Relaxed surfaces of InBiO4 (P2/c)

Miller indices refer to the conventional cell with roughly a = 5.0 Å, b = 6.0 Å, c = 5.3 Å, beta = 90.5°. A slab's termination, or an adsorbate's site, needn't be the most stable one. Unless it was free, the lattice is the bulk crystal's, which may come from another functional.

A (111) slab (6 Bi, 6 In and 24 O atoms), relaxed in r2SCAN with the first 14 atoms held:
36
Lattice="7.4243 0 0 3.4004 6.8874 0 0 0 24.1531" pbc="T T F"
O 6.647 4.309 10.295
O 4.178 2.579 10.792
O 1.234 2.334 11.194
O 6.369 0.201 11.332
Bi 1.006 0.407 11.845
In 2.706 3.84 11.839
O 6.468 6.743 11.897
In 4.718 1.173 12.314
Bi 6.418 4.606 12.308
O 4.357 5.157 12.257
O 8.48 4.812 12.822
O 6.19 2.679 12.96
O 3.246 2.434 13.361
O 0.778 0.704 13.858
O 3.711 5.896 7.375
O 4.77 5.073 7.716
O 2.358 1.655 8.453
O 4.534 0.141 8.674
O 6.594 1.712 8.671
Bi 4.288 2.481 8.72
In 6.168 6.121 9.009
Bi 9.923 6.503 9.142
In 8.224 2.836 9.262
O 9.616 4.453 9.699
O 4.451 6.584 9.936
O 6.374 5.317 14.217
O 5.232 0.56 14.454
In 6.624 2.177 14.891
Bi 8.327 5.397 15.011
In 4.657 5.779 15.144
Bi 3.136 2.532 15.433
O 8.255 3.301 15.482
O 2.89 4.871 15.479
O 5.066 3.358 15.7
O 6.054 6.828 16.437
O 7.114 6.004 16.778

A (111) slab with H added as an adsorbate (6 Bi, 1 H, 6 In and 24 O atoms, net moment 1 μB), relaxed in r2SCAN with the first 24 atoms held:
37
Lattice="7.4243 0 0 3.4004 6.8874 0 0 0 24.1531" pbc="T T F"
O 3.711 5.896 6.125
O 4.77 5.073 6.466
O 2.358 1.655 7.203
O 4.534 0.141 7.424
O 6.594 1.712 7.421
Bi 4.288 2.481 7.47
In 6.168 6.121 7.759
Bi 9.923 6.503 7.892
In 8.224 2.836 8.012
O 9.616 4.453 8.449
O 4.451 6.584 8.686
O 6.647 4.309 9.045
O 4.178 2.579 9.542
O 1.234 2.334 9.944
O 6.369 0.201 10.082
Bi 1.006 0.407 10.595
In 2.706 3.84 10.589
O 6.468 6.743 10.647
O 4.357 5.157 11.007
In 4.718 1.173 11.064
Bi 6.418 4.606 11.058
O 8.48 4.812 11.572
O 6.19 2.679 11.71
O 3.246 2.434 12.111
O 0.812 0.631 12.7
O 5.272 0.487 13.05
O 6.296 5.084 13.084
In 6.653 1.977 13.593
In 4.493 5.718 13.684
Bi 8.323 5.32 13.882
Bi 2.911 2.336 14.139
O 2.999 4.497 14.137
O 8.253 3.054 14.252
O 5.202 2.716 14.928
H 5.513 3.379 15.554
O 5.213 6.577 15.55
O 6.296 5.923 15.928

A (111) slab with H added as an adsorbate (6 Bi, 1 H, 6 In and 24 O atoms, net moment 1 μB), relaxed in r2SCAN with the first 24 atoms held:
37
Lattice="7.4243 0 0 3.4004 6.8874 0 0 0 24.1531" pbc="T T F"
O 3.711 5.896 6.125
O 4.77 5.073 6.466
O 2.358 1.655 7.203
O 4.534 0.141 7.424
O 6.594 1.712 7.421
Bi 4.288 2.481 7.47
In 6.168 6.121 7.759
Bi 9.923 6.503 7.892
In 8.224 2.836 8.012
O 9.616 4.453 8.449
O 4.451 6.584 8.686
O 6.647 4.309 9.045
O 4.178 2.579 9.542
O 1.234 2.334 9.944
O 6.369 0.201 10.082
Bi 1.006 0.407 10.595
In 2.706 3.84 10.589
O 6.468 6.743 10.647
O 4.357 5.157 11.007
In 4.718 1.173 11.064
Bi 6.418 4.606 11.058
O 8.48 4.812 11.572
O 6.19 2.679 11.71
O 3.246 2.434 12.111
O 0.912 0.563 12.662
O 5.137 0.637 13.112
O 6.336 5.132 13.158
In 6.819 1.786 13.529
Bi 8.419 5.352 13.81
Bi 2.882 2.323 14.104
In 4.615 5.85 14.057
O 8.279 3.049 14.206
O 3.281 4.354 14.294
O 7.22 0.287 15.084
O 5.823 6.4 15.83
O 7.073 6.027 15.94
H 7.49 0.532 15.974

A (111) slab (6 Bi, 6 In and 24 O atoms), relaxed in r2SCAN with the first 24 atoms held:
36
Lattice="7.4243 0 0 3.4004 6.8874 0 0 0 24.1531" pbc="T T F"
O 3.711 5.896 6.125
O 4.77 5.073 6.466
O 2.358 1.655 7.203
O 4.534 0.141 7.424
O 6.594 1.712 7.421
Bi 4.288 2.481 7.47
In 6.168 6.121 7.759
Bi 9.923 6.503 7.892
In 8.224 2.836 8.012
O 9.616 4.453 8.449
O 4.451 6.584 8.686
O 6.647 4.309 9.045
O 4.178 2.579 9.542
O 1.234 2.334 9.944
O 6.369 0.201 10.082
Bi 1.006 0.407 10.595
In 2.706 3.84 10.589
O 6.468 6.743 10.647
O 4.357 5.157 11.007
In 4.718 1.173 11.064
Bi 6.418 4.606 11.058
O 8.48 4.812 11.572
O 6.19 2.679 11.71
O 3.246 2.434 12.111
O 0.686 0.519 12.772
O 6.384 5.364 12.951
O 5.162 0.547 13.218
In 6.642 2.08 13.625
Bi 8.331 5.353 13.764
In 4.691 5.601 14.008
Bi 3.127 2.472 14.182
O 8.249 3.244 14.189
O 2.867 4.79 14.297
O 5.073 3.332 14.42
O 6.068 6.686 15.29
O 7.157 5.885 15.573

A (111) slab (6 Bi, 6 In and 24 O atoms), relaxed in HSE06+D4 with the first 24 atoms held:
36
Lattice="7.4243 0 0 3.4004 6.8874 0 0 0 24.1531" pbc="T T F"
O 3.711 5.896 6.125
O 4.77 5.073 6.466
O 2.358 1.655 7.203
O 4.534 0.141 7.424
O 6.594 1.712 7.421
Bi 4.288 2.481 7.47
In 6.168 6.121 7.759
Bi 9.923 6.503 7.892
In 8.224 2.836 8.012
O 9.616 4.453 8.449
O 4.451 6.584 8.686
O 6.647 4.309 9.045
O 4.178 2.579 9.542
O 1.234 2.334 9.944
O 6.369 0.201 10.082
Bi 1.006 0.407 10.595
In 2.706 3.84 10.589
O 6.468 6.743 10.647
O 4.357 5.157 11.007
In 4.718 1.173 11.064
Bi 6.418 4.606 11.058
O 8.48 4.812 11.572
O 6.19 2.679 11.71
O 3.246 2.434 12.111
O 0.709 0.543 12.709
O 6.391 5.336 12.928
O 5.218 0.513 13.172
In 6.627 2.115 13.611
Bi 8.334 5.372 13.707
In 4.698 5.632 13.964
O 8.234 3.293 14.139
Bi 3.107 2.517 14.16
O 2.858 4.838 14.206
O 5.055 3.346 14.385
O 6.099 6.719 15.169
O 7.199 5.928 15.466

A (111) slab with H added as an adsorbate (6 Bi, 1 H, 6 In and 24 O atoms, net moment 1 μB), relaxed in HSE06+D4 with the first 24 atoms held:
37
Lattice="7.4243 0 0 3.4004 6.8874 0 0 0 24.1531" pbc="T T F"
O 3.711 5.896 6.125
O 4.77 5.073 6.466
O 2.358 1.655 7.203
O 4.534 0.141 7.424
O 6.594 1.712 7.421
Bi 4.288 2.481 7.47
In 6.168 6.121 7.759
Bi 9.923 6.503 7.892
In 8.224 2.836 8.012
O 9.616 4.453 8.449
O 4.451 6.584 8.686
O 6.647 4.309 9.045
O 4.178 2.579 9.542
O 1.234 2.334 9.944
O 6.369 0.201 10.082
Bi 1.006 0.407 10.595
In 2.706 3.84 10.589
O 6.468 6.743 10.647
O 4.357 5.157 11.007
In 4.718 1.173 11.064
Bi 6.418 4.606 11.058
O 8.48 4.812 11.572
O 6.19 2.679 11.71
O 3.246 2.434 12.111
O 0.802 0.624 12.647
O 5.304 0.48 13.03
O 6.3 5.11 13.047
In 6.658 1.979 13.575
In 4.499 5.721 13.642
Bi 8.332 5.327 13.826
Bi 2.906 2.375 14.124
O 2.995 4.52 14.069
O 8.263 3.051 14.197
O 5.223 2.771 14.877
O 5.153 6.637 15.47
H 5.552 3.367 15.554
O 6.247 6.045 15.878
